Relaxed structures: Pm-3m Sr3BiN(100) on P21/c TaON(100)

2 cells of Sr3BiN(100) on 2 of TaON(100), with [001] along [001]; the film is strained by −0.7% and −3.4% in the plane and +1.2% along its normal. The learned potential PET-MAD placed the film on the substrate, for up to three pairs of terminations. DFT then relaxed up to 6 Å on each side of the interface, with the rest of the substrate held and the rest of the film rigid, and the same atoms of each slab alone.

The strained slab of Pm-3m Sr3BiN(100) alone (10 Bi, 10 N and 30 Sr atoms), relaxed in r2SCAN+rVV10:
50
Lattice="0 5.1739 0 -10.0627 0 0 0 0 40.32" pbc="T T F"
Sr -2.548 3.99 7.092
Sr -5.425 1.401 7.193
N -3.193 1.4 7.154
Bi -5.63 3.989 9.517
Sr -2.823 1.403 9.62
Sr -8.326 1.403 9.726
Bi -0.54 3.99 9.861
Sr -5.595 1.404 12.148
N -8.13 1.403 12.184
N -3.11 1.403 12.301
Sr -8.121 3.991 12.274
Sr -3.111 3.991 12.258
Sr -0.602 1.404 12.375
Sr -8.139 1.405 14.891
Sr -3.107 1.405 14.891
Bi -5.623 3.991 14.891
Bi -0.592 3.991 14.891
N -8.139 1.405 17.526
Sr -5.623 1.405 17.526
N -3.107 1.405 17.526
Sr -0.592 1.405 17.526
Sr -8.139 3.991 17.526
Sr -3.107 3.991 17.526
Sr -8.139 1.405 20.16
Sr -3.107 1.405 20.16
Bi -5.623 3.991 20.16
Bi -0.592 3.991 20.16
N -8.139 1.405 22.795
Sr -5.623 1.405 22.795
N -3.107 1.405 22.795
Sr -0.592 1.405 22.795
Sr -8.139 3.991 22.795
Sr -3.107 3.991 22.795
Sr -8.139 1.405 25.43
Sr -3.107 1.405 25.43
Bi -5.623 3.991 25.43
Bi -0.592 3.991 25.43
N -8.146 1.402 27.986
Sr -5.637 1.404 27.95
N -3.099 1.402 28.139
Sr -8.158 3.991 28.073
Sr -3.081 3.991 28.063
Sr -0.566 1.403 28.174
Bi -5.583 3.99 30.447
Sr -3.302 1.403 30.617
Sr -7.846 1.402 30.721
Bi -0.606 3.987 30.805
N -8.2 1.4 33.182
Sr -0.348 1.399 33.185
Sr -7.542 3.987 33.252
